Relaxed structures from a DFT study of NH on Se's site in free-standing monolayer 1T-PtSe2

They can include metastable forms and reference structures, such as a clean host or a free molecule. Learned potentials proposed many of the starting structures, and made any amorphous part.

A slab (HNPt25Se49, charge +2), relaxed in r2SCAN+rVV10:
76
Lattice="18.4222 0 0 -9.2111 15.9541 0 0 0 19" pbc="T T F"
Se 17.081 1.479 7.728
Se -0.11 3.612 7.726
Se 2.024 0.958 8.106
Se 3.677 4.217 8.257
Se 1.789 7.392 8.299
Se 5.546 13.901 8.302
Se 9.24 13.852 8.258
Se 5.571 1.032 8.359
Se 9.228 1.059 8.413
Se 12.912 1.111 8.36
Se 7.373 4.235 8.387
Se 11.066 4.25 8.435
Se 14.74 4.252 8.41
Se -1.875 7.407 8.357
Se 5.506 7.438 8.352
Se 9.216 7.442 8.396
Se 12.905 7.436 8.434
Se -3.672 10.624 8.412
Se -0.016 10.641 8.35
Se 3.666 10.647 8.352
Se 11.072 10.643 8.387
Se 7.365 10.658 8.353
Se -5.477 13.804 8.359
Se -1.826 13.818 8.406
Se 1.831 13.839 8.351
Pt 0.054 0.143 9.377
Pt 1.746 3.073 9.376
Pt -1.772 3.15 9.554
Pt 3.645 6.327 9.617
Pt 7.396 12.826 9.618
Pt -5.507 15.943 9.641
Pt 11.075 0.001 9.708
Pt 14.75 0.047 9.656
Pt 5.494 3.178 9.653
Pt 9.206 3.19 9.733
Pt 12.916 3.2 9.745
Pt -0.035 6.347 9.653
Pt 7.35 6.379 9.691
Pt 11.045 6.386 9.745
Pt 14.74 6.359 9.743
Pt 1.829 9.546 9.656
Pt -5.528 9.577 9.732
Pt -1.832 9.553 9.706
Pt 5.518 9.578 9.665
Pt 9.204 9.59 9.692
Pt -7.375 12.798 9.654
Pt -3.675 12.755 9.723
Pt 0.016 12.754 9.709
Pt 3.701 12.788 9.657
Pt -1.83 15.95 9.723
N 0.034 2.108 10.255
Se 1.76 5.145 10.831
Se 7.478 15.048 10.833
Se 3.538 2.17 10.882
Se 0.012 8.431 10.937
Se 3.758 14.919 10.939
Se -7.479 14.997 10.883
Se 7.327 2.138 11.029
Se 14.861 2.146 10.981
Se -1.796 5.203 10.979
Se 5.473 5.304 10.971
Se 9.181 5.327 11.045
Se 3.67 8.455 10.963
Se 7.348 8.521 10.997
Se 11.031 8.53 11.045
Se -5.557 11.73 11.028
Se -1.819 11.674 11.043
Se 1.886 11.674 10.983
Se 5.566 11.739 10.964
Se 9.197 11.753 10.972
Se -3.698 14.898 11.044
Se 0.033 14.882 11.044
Se 11.068 2.124 11.059
Se 12.894 5.319 11.083
Se -3.674 8.497 11.057
H 0.109 2.067 11.274

A slab (HNPt25Se49, charge +2), relaxed in r2SCAN+rVV10:
76
Lattice="18.4222 0 0 -9.2111 15.9541 0 0 0 19" pbc="T T F"
Se 1.908 0.981 7.77
Se 0.014 4.23 7.789
Se 11.039 4.21 7.831
Se 3.654 4.276 7.777
Se -1.839 7.445 7.787
Se 9.186 7.421 7.789
Se 12.897 7.411 7.775
Se 1.842 7.474 7.795
Se 5.51 7.464 7.814
Se 11.044 10.61 7.756
Se -3.672 10.651 7.806
Se 0.007 10.662 7.838
Se 7.358 10.686 7.844
Se -5.482 13.866 7.846
Se 5.443 1.045 7.92
Se 9.178 1.043 7.869
Se 12.936 1.043 7.874
Se 16.695 1.065 7.937
Se 7.32 4.231 7.864
Se 14.757 4.231 7.86
Se 3.69 10.673 7.856
Se -1.842 13.842 7.877
Se 1.853 13.841 7.882
Se 5.553 13.86 7.905
Se 9.181 13.921 7.9
Pt -1.839 3.222 9.118
Pt 1.865 3.173 9.066
Pt 5.49 3.212 9.114
Pt 0.006 6.383 9.104
Pt 3.669 6.395 9.123
Pt 7.352 6.371 9.131
Pt 11.043 6.366 9.111
Pt 14.735 6.369 9.116
Pt -1.839 9.57 9.133
Pt 9.204 9.559 9.116
Pt 12.897 9.551 9.097
Pt 11.058 12.719 9.105
Pt 11.058 0.011 9.193
Pt 14.792 0.019 9.225
Pt 9.174 3.193 9.161
Pt 12.906 3.198 9.159
Pt 1.844 9.587 9.154
Pt 5.527 9.588 9.162
Pt -3.682 12.753 9.176
Pt 0.003 12.772 9.19
Pt 3.698 12.783 9.204
Pt 7.39 12.791 9.216
Pt -1.876 15.952 9.212
Pt 0.146 0.013 9.274
Pt -5.589 15.908 9.285
N 0.956 1.759 10.417
Se 1.828 5.283 10.421
Se -3.692 8.487 10.429
Se -0.002 8.491 10.449
Se 11.053 8.488 10.419
Se -5.544 11.648 10.435
Se 7.282 2.15 10.505
Se 11.044 2.163 10.481
Se 14.801 2.171 10.506
Se -1.811 5.316 10.455
Se 5.479 5.306 10.466
Se 9.202 5.333 10.473
Se 12.885 5.338 10.469
Se 3.683 8.505 10.471
Se 7.374 8.49 10.453
Se -1.846 11.675 10.489
Se 1.847 11.699 10.507
Se 5.547 11.7 10.516
Se 9.247 11.659 10.461
Se -7.359 14.71 10.548
Se -0.004 14.906 10.517
Se 3.703 14.922 10.524
Se -3.694 14.857 10.568
Se 7.441 14.936 10.579
Se 2.844 1.782 10.856
H 0.482 2.133 11.244

A slab (HNPt25Se49, charge +2), relaxed in r2SCAN+rVV10:
76
Lattice="18.4222 0 0 -9.2111 15.9541 0 0 0 19" pbc="T T F"
Se 1.871 1.049 7.916
Se 16.546 1.049 7.918
Se -0.003 4.296 7.918
Se 5.539 1.081 8.073
Se 9.209 1.087 8.121
Se 12.88 1.08 8.073
Se 3.653 4.239 8.117
Se 14.763 4.24 8.114
Se -1.865 7.451 8.075
Se 1.862 7.45 8.075
Se -3.706 10.625 8.121
Se -0.002 10.633 8.097
Se 3.701 10.626 8.119
Se -5.537 13.808 8.074
Se -1.848 13.83 8.096
Se 1.844 13.829 8.096
Se 5.534 13.809 8.074
Se 9.209 13.867 8.12
Se 7.356 4.266 8.181
Se 11.059 4.266 8.178
Se 5.525 7.435 8.18
Se 12.888 7.435 8.178
Se 9.205 7.452 8.225
Se 7.378 10.647 8.182
Se 11.037 10.645 8.182
Pt 3.668 0.009 9.343
Pt 14.751 0.009 9.345
Pt -0.002 0.118 9.284
Pt -1.75 3.14 9.281
Pt 1.743 3.138 9.282
Pt -0.001 6.37 9.347
Pt 7.36 0.008 9.425
Pt 11.059 0.007 9.425
Pt 12.93 3.183 9.448
Pt -3.662 6.355 9.449
Pt -1.846 9.564 9.427
Pt 1.845 9.564 9.425
Pt -3.697 12.765 9.425
Pt -0.001 12.764 9.424
Pt 3.695 12.766 9.424
Pt 5.486 3.183 9.453
Pt 9.209 3.194 9.491
Pt 3.656 6.352 9.454
Pt 7.352 6.377 9.536
Pt 11.061 6.377 9.532
Pt 5.526 9.574 9.49
Pt 9.207 9.593 9.538
Pt 12.891 9.572 9.49
Pt -7.383 12.805 9.456
Pt 7.381 12.807 9.456
N -0.003 2.133 10.061
Se 3.565 2.111 10.686
Se 14.852 2.113 10.685
Se -1.773 5.23 10.686
Se 1.767 5.226 10.689
Se 0.001 8.473 10.734
Se -3.721 14.911 10.731
Se 3.719 14.91 10.732
Se -7.415 15.005 10.689
Se 7.413 15.006 10.691
Se 7.34 2.118 10.783
Se 11.08 2.118 10.782
Se 5.48 5.291 10.817
Se 12.937 5.293 10.81
Se -3.665 8.491 10.782
Se 3.663 8.49 10.783
Se -5.534 11.729 10.784
Se -1.846 11.7 10.757
Se 1.845 11.7 10.756
Se 5.533 11.73 10.783
Se 9.211 11.756 10.82
Se -0.001 14.894 10.756
Se 9.209 5.307 10.851
Se 7.355 8.518 10.853
Se 11.062 8.517 10.851
H -0.003 2.134 11.084

A slab (HNPt25Se49), relaxed in r2SCAN+rVV10:
76
Lattice="18.4222 0 0 -9.2111 15.9541 0 0 0 19" pbc="T T F"
Se 1.876 1.044 7.922
Se 16.548 1.045 7.923
Se 0 4.293 7.922
Se 5.543 1.075 8.077
Se 9.212 1.074 8.118
Se 12.881 1.075 8.077
Se 3.659 4.24 8.11
Se 14.765 4.239 8.11
Se -1.858 7.453 8.077
Se 1.86 7.453 8.077
Se -3.692 10.631 8.118
Se 0.001 10.635 8.1
Se 3.694 10.631 8.118
Se -5.528 13.809 8.077
Se -1.842 13.828 8.1
Se 1.844 13.828 8.1
Se 5.529 13.809 8.077
Se 9.212 13.858 8.11
Se 7.362 4.255 8.152
Se 11.063 4.255 8.152
Se 5.524 7.438 8.152
Se 9.212 7.446 8.172
Se 12.9 7.438 8.152
Se 7.374 10.643 8.152
Se 11.05 10.644 8.152
Pt 3.674 0.007 9.348
Pt 14.75 0.007 9.349
Pt 0.001 0.108 9.279
Pt -1.748 3.137 9.279
Pt 1.75 3.137 9.278
Pt 0.001 6.368 9.348
Pt 7.365 0.003 9.424
Pt 11.059 0.003 9.424
Pt 5.495 3.184 9.435
Pt 12.929 3.184 9.435
Pt -3.661 6.357 9.435
Pt 3.662 6.357 9.435
Pt -1.841 9.567 9.424
Pt 1.843 9.567 9.424
Pt -7.378 12.796 9.435
Pt -3.689 12.767 9.424
Pt 0.001 12.763 9.424
Pt 3.69 12.767 9.424
Pt 7.38 12.796 9.435
Pt 9.212 3.189 9.462
Pt 7.362 6.377 9.482
Pt 11.062 6.377 9.482
Pt -5.524 9.574 9.462
Pt 5.526 9.574 9.462
Pt 9.212 9.582 9.482
N 0.001 2.127 10.056
Se 3.576 2.114 10.675
Se 14.848 2.114 10.676
Se -1.775 5.23 10.676
Se 1.777 5.229 10.675
Se 0.001 8.473 10.726
Se -1.842 11.699 10.749
Se 1.843 11.7 10.749
Se -3.714 14.909 10.726
Se 0.001 14.891 10.749
Se 3.716 14.908 10.726
Se -7.411 14.993 10.676
Se 7.413 14.992 10.676
Se 7.347 2.121 10.762
Se 11.077 2.121 10.762
Se 5.495 5.299 10.778
Se 9.212 5.31 10.8
Se 12.929 5.299 10.778
Se -3.666 8.493 10.762
Se 3.668 8.493 10.762
Se 7.363 8.513 10.8
Se 11.061 8.513 10.8
Se -5.531 11.723 10.762
Se 5.533 11.723 10.762
Se 9.212 11.738 10.778
H 0.002 2.127 11.078

A slab (HNPt25Se49, charge +1, net moment 1 μB), relaxed in r2SCAN+rVV10:
76
Lattice="18.4222 0 0 -9.2111 15.9541 0 0 0 19" pbc="T T F"
Se 1.877 1.045 7.919
Se 16.546 1.047 7.923
Se -0.001 4.292 7.925
Se 5.544 1.08 8.075
Se 9.211 1.085 8.12
Se 12.879 1.08 8.078
Se 3.656 4.241 8.113
Se 14.764 4.24 8.115
Se -1.861 7.452 8.079
Se 1.857 7.452 8.077
Se -3.697 10.629 8.119
Se -0.003 10.636 8.099
Se 3.691 10.632 8.117
Se -5.53 13.807 8.075
Se -1.845 13.831 8.099
Se 1.841 13.832 8.099
Se 5.528 13.811 8.075
Se 9.21 13.863 8.114
Se 7.359 4.268 8.162
Se 11.059 4.266 8.162
Se 5.518 7.442 8.164
Se 12.896 7.44 8.162
Se 9.205 7.458 8.193
Se 11.043 10.647 8.165
Se 7.371 10.651 8.166
Pt 3.677 0.005 9.344
Pt 14.751 0.007 9.349
Pt 0.003 0.112 9.281
Pt -1.749 3.136 9.284
Pt 1.75 3.134 9.28
Pt 7.366 0.005 9.426
Pt 11.059 0.004 9.426
Pt 5.496 3.185 9.44
Pt 12.927 3.184 9.441
Pt -3.661 6.355 9.443
Pt 0 6.364 9.352
Pt 3.657 6.353 9.444
Pt -1.842 9.563 9.426
Pt 1.842 9.563 9.425
Pt -7.379 12.799 9.445
Pt -3.69 12.763 9.425
Pt 0.001 12.762 9.425
Pt 3.691 12.766 9.424
Pt 7.38 12.804 9.447
Pt 9.211 3.195 9.473
Pt 7.355 6.384 9.504
Pt 11.06 6.383 9.5
Pt -5.526 9.573 9.474
Pt 5.521 9.577 9.475
Pt 9.207 9.592 9.509
N 0.003 2.126 10.059
Se 3.58 2.109 10.678
Se 14.847 2.111 10.68
Se -1.774 5.225 10.683
Se 1.774 5.221 10.684
Se 0.003 8.467 10.733
Se -3.712 14.904 10.729
Se 3.719 14.905 10.731
Se -7.408 14.995 10.681
Se 7.417 15 10.685
Se 7.349 2.118 10.77
Se 11.077 2.118 10.77
Se 5.491 5.294 10.794
Se 9.21 5.311 10.819
Se 12.93 5.296 10.789
Se -3.664 8.489 10.771
Se 3.665 8.487 10.774
Se 7.358 8.518 10.825
Se 11.062 8.516 10.821
Se -5.53 11.722 10.772
Se -1.84 11.694 10.754
Se 1.846 11.694 10.754
Se 5.534 11.726 10.774
Se 9.212 11.748 10.8
Se 0.003 14.887 10.755
H 0.006 2.125 11.081

A slab (HNPt25Se49), relaxed in HSE06:
76
Lattice="18.4601 0 0 -9.23 15.9869 0 0 0 19" pbc="T T F"
Se 1.88 1.046 7.944
Se 16.581 1.046 7.943
Se 0 4.302 7.943
Se 5.553 1.077 8.096
Se 9.23 1.075 8.136
Se 12.907 1.076 8.095
Se 3.66 4.244 8.131
Se 14.801 4.244 8.131
Se -1.862 7.468 8.096
Se 1.863 7.468 8.096
Se -3.7 10.653 8.136
Se 0 10.657 8.12
Se 3.701 10.653 8.136
Se -5.539 13.837 8.096
Se 5.54 13.837 8.096
Se -1.847 13.856 8.12
Se 1.847 13.856 8.119
Se 9.23 13.892 8.131
Se 7.375 4.263 8.17
Se 11.086 4.263 8.169
Se 5.533 7.452 8.17
Se 9.23 7.461 8.19
Se 12.927 7.452 8.169
Se 7.389 10.666 8.17
Se 11.071 10.666 8.17
Pt 3.681 0.007 9.346
Pt 14.78 0.007 9.346
Pt 0 0.113 9.279
Pt -1.748 3.141 9.279
Pt 1.749 3.141 9.28
Pt 0 6.381 9.346
Pt 7.379 0.003 9.42
Pt 11.081 0.003 9.42
Pt 5.504 3.189 9.432
Pt 12.956 3.189 9.431
Pt -3.668 6.369 9.431
Pt 3.668 6.369 9.432
Pt -1.846 9.586 9.42
Pt 1.846 9.586 9.42
Pt -7.394 12.823 9.432
Pt -3.697 12.793 9.421
Pt 0 12.79 9.422
Pt 3.697 12.793 9.42
Pt 7.394 12.823 9.432
Pt 9.23 3.195 9.457
Pt 7.376 6.39 9.478
Pt 11.085 6.39 9.478
Pt -5.536 9.593 9.457
Pt 5.536 9.593 9.457
Pt 9.23 9.602 9.478
N 0 2.132 10.04
Se 3.584 2.118 10.652
Se 7.362 2.125 10.735
Se 11.099 2.125 10.735
Se 14.876 2.118 10.651
Se -1.78 5.242 10.651
Se 1.78 5.242 10.652
Se -3.675 8.51 10.735
Se 0 8.491 10.701
Se 3.676 8.51 10.735
Se -5.544 11.746 10.736
Se -1.846 11.723 10.724
Se 1.847 11.723 10.724
Se 5.544 11.746 10.735
Se -3.722 14.939 10.701
Se 0 14.922 10.724
Se 3.723 14.939 10.7
Se -7.426 15.022 10.652
Se 7.426 15.022 10.652
Se 5.505 5.31 10.752
Se 9.23 5.321 10.773
Se 12.955 5.31 10.751
Se 7.377 8.53 10.774
Se 11.083 8.53 10.774
Se 9.23 11.762 10.752
H 0 2.132 11.057

A slab (HNPt25Se49, charge -1, net moment 1 μB), relaxed in r2SCAN+rVV10:
76
Lattice="18.4222 0 0 -9.2111 15.9541 0 0 0 19" pbc="T T F"
Se 1.875 1.045 7.927
Se 16.549 1.046 7.926
Se 0 4.291 7.926
Se 5.539 1.073 8.075
Se 9.212 1.069 8.108
Se 12.884 1.073 8.074
Se 3.665 4.243 8.11
Se 14.758 4.243 8.11
Se 7.37 4.259 8.139
Se 11.051 4.259 8.137
Se 5.532 7.446 8.136
Se 12.891 7.446 8.137
Se -1.855 7.451 8.075
Se 1.856 7.451 8.074
Se -3.688 10.634 8.108
Se 0.001 10.636 8.093
Se 3.689 10.634 8.107
Se 7.372 10.632 8.137
Se 11.05 10.634 8.14
Se -5.529 13.812 8.075
Se -1.842 13.827 8.092
Se 1.843 13.827 8.092
Se 5.529 13.813 8.074
Se 9.212 13.851 8.111
Se 9.211 7.446 8.174
Pt 3.672 0.008 9.349
Pt 14.752 0.008 9.348
Pt 0.001 0.101 9.279
Pt -1.754 3.141 9.279
Pt 1.756 3.14 9.279
Pt 0.001 6.367 9.348
Pt 7.364 0.003 9.417
Pt 11.059 0.003 9.417
Pt 5.493 3.184 9.435
Pt 12.93 3.184 9.434
Pt -3.661 6.356 9.434
Pt 3.663 6.356 9.433
Pt -1.842 9.567 9.418
Pt 1.843 9.566 9.417
Pt -7.379 12.797 9.435
Pt -3.689 12.766 9.417
Pt 0.001 12.764 9.417
Pt 3.691 12.766 9.417
Pt 7.381 12.796 9.433
Pt 9.212 3.187 9.453
Pt 7.351 6.372 9.476
Pt 11.072 6.372 9.475
Pt -5.522 9.575 9.454
Pt 5.524 9.575 9.453
Pt 9.211 9.593 9.476
N 0.001 2.128 10.051
Se 3.559 2.104 10.686
Se 14.865 2.104 10.685
Se -1.757 5.22 10.685
Se 1.76 5.221 10.684
Se 0.001 8.474 10.72
Se -1.842 11.7 10.743
Se 1.843 11.7 10.742
Se -3.713 14.908 10.721
Se 0 14.891 10.742
Se 3.715 14.908 10.72
Se -7.411 15.011 10.686
Se 7.413 15.011 10.684
Se 7.351 2.118 10.756
Se 11.073 2.119 10.756
Se 5.489 5.296 10.777
Se 9.212 5.308 10.785
Se 12.934 5.296 10.777
Se -3.667 8.497 10.756
Se 3.669 8.496 10.755
Se 7.36 8.515 10.785
Se 11.063 8.514 10.785
Se -5.528 11.721 10.757
Se 5.53 11.721 10.755
Se 9.212 11.744 10.778
H 0.001 2.128 11.074

A slab (HNPt25Se49, charge -2), relaxed in r2SCAN+rVV10:
76
Lattice="18.4222 0 0 -9.2111 15.9541 0 0 0 19" pbc="T T F"
Se 16.556 1.049 7.923
Se 1.867 1.05 7.923
Se 0.001 4.283 7.922
Se 5.532 1.077 8.066
Se 9.212 1.063 8.095
Se 12.891 1.077 8.068
Se 3.668 4.246 8.122
Se 14.755 4.246 8.121
Se 7.374 4.262 8.138
Se 11.051 4.261 8.14
Se -1.855 7.443 8.068
Se 1.857 7.444 8.069
Se 5.535 7.446 8.141
Se 12.889 7.445 8.14
Se -3.683 10.636 8.095
Se 0.001 10.637 8.078
Se 3.686 10.636 8.095
Se 7.373 10.629 8.14
Se 11.05 10.628 8.138
Se -5.535 13.816 8.066
Se -1.841 13.827 8.08
Se 1.842 13.827 8.078
Se 5.537 13.815 8.069
Se 9.211 13.847 8.123
Se 9.212 7.444 8.196
Pt 3.669 0.009 9.344
Pt 14.755 0.009 9.346
Pt 0 0.101 9.282
Pt -1.755 3.141 9.282
Pt 1.756 3.142 9.282
Pt 0.001 6.363 9.346
Pt 7.363 0.008 9.406
Pt 11.06 0.007 9.406
Pt 5.492 3.184 9.44
Pt 12.932 3.184 9.442
Pt -3.66 6.355 9.442
Pt 3.661 6.355 9.442
Pt -1.845 9.565 9.407
Pt 1.846 9.565 9.407
Pt -7.38 12.797 9.44
Pt -3.694 12.765 9.406
Pt 0.001 12.764 9.402
Pt 3.694 12.765 9.407
Pt 7.381 12.798 9.442
Pt 9.211 3.182 9.453
Pt 7.34 6.363 9.485
Pt 11.085 6.364 9.485
Pt -5.519 9.578 9.453
Pt 5.519 9.578 9.453
Pt 9.213 9.607 9.484
N 0 2.128 10.053
Se 3.539 2.09 10.696
Se 14.884 2.091 10.697
Se -1.737 5.211 10.697
Se 1.738 5.211 10.699
Se 0 8.476 10.707
Se -1.842 11.701 10.727
Se 1.842 11.701 10.728
Se -3.716 14.909 10.706
Se 0 14.891 10.727
Se 3.715 14.908 10.707
Se -7.409 15.035 10.696
Se 7.41 15.036 10.699
Se 7.35 2.117 10.754
Se 11.073 2.116 10.755
Se 5.48 5.291 10.795
Se 9.211 5.305 10.783
Se 12.944 5.291 10.796
Se -3.664 8.499 10.755
Se 3.665 8.5 10.756
Se 7.358 8.516 10.783
Se 11.066 8.516 10.783
Se -5.526 11.722 10.754
Se 5.526 11.722 10.756
Se 9.212 11.754 10.794
H 0 2.128 11.078

A slab (HNPt25Se49), relaxed in rev-vdW-DF2:
76
Lattice="18.5935 0 0 -9.2967 16.1024 0 0 0 19" pbc="T T F"
Se 1.895 1.053 7.921
Se 16.699 1.053 7.922
Se 0 4.334 7.921
Se 5.594 1.084 8.081
Se 9.297 1.083 8.122
Se 13 1.084 8.081
Se 3.691 4.278 8.115
Se 14.903 4.278 8.115
Se -1.877 7.522 8.081
Se 1.876 7.522 8.081
Se -3.727 10.73 8.122
Se 0 10.734 8.105
Se 3.727 10.73 8.122
Se -5.58 13.936 8.081
Se 5.58 13.937 8.081
Se -1.86 13.956 8.105
Se 1.86 13.956 8.105
Se 9.297 13.988 8.115
Se 7.429 4.294 8.156
Se 11.165 4.294 8.157
Se 5.574 7.507 8.157
Se 9.297 7.515 8.177
Se 13.02 7.507 8.157
Se 7.442 10.742 8.156
Se 11.152 10.743 8.157
Pt 0 0.111 9.28
Pt -1.763 3.165 9.28
Pt 1.763 3.165 9.279
Pt 3.707 0.007 9.351
Pt 7.432 0.003 9.43
Pt 11.161 0.003 9.43
Pt 14.886 0.007 9.352
Pt 5.545 3.212 9.441
Pt 13.049 3.212 9.441
Pt -3.695 6.416 9.441
Pt 0 6.427 9.351
Pt 3.695 6.416 9.441
Pt -1.859 9.655 9.429
Pt 1.859 9.655 9.429
Pt -7.447 12.915 9.441
Pt -3.724 12.885 9.43
Pt 0 12.882 9.431
Pt 3.724 12.885 9.429
Pt 7.447 12.915 9.441
Pt 9.297 3.218 9.468
Pt 7.429 6.436 9.488
Pt 11.164 6.436 9.488
Pt -5.576 9.663 9.468
Pt 5.576 9.663 9.468
Pt 9.297 9.671 9.488
N 0 2.147 10.048
Se 3.606 2.134 10.679
Se 14.987 2.133 10.68
Se -1.792 5.277 10.68
Se 1.792 5.276 10.679
Se 0 8.551 10.732
Se -3.75 15.047 10.732
Se 3.75 15.047 10.732
Se -7.482 15.133 10.68
Se 7.482 15.133 10.68
Se 7.414 2.14 10.768
Se 11.179 2.14 10.768
Se 5.545 5.348 10.784
Se 13.049 5.348 10.784
Se 9.297 5.359 10.807
Se -3.701 8.571 10.768
Se 3.701 8.571 10.768
Se 7.43 8.592 10.807
Se 11.163 8.592 10.807
Se -5.584 11.832 10.768
Se -1.86 11.808 10.756
Se 1.86 11.808 10.756
Se 5.584 11.832 10.768
Se 9.297 11.847 10.784
Se 0 15.03 10.756
H 0.001 2.146 11.079
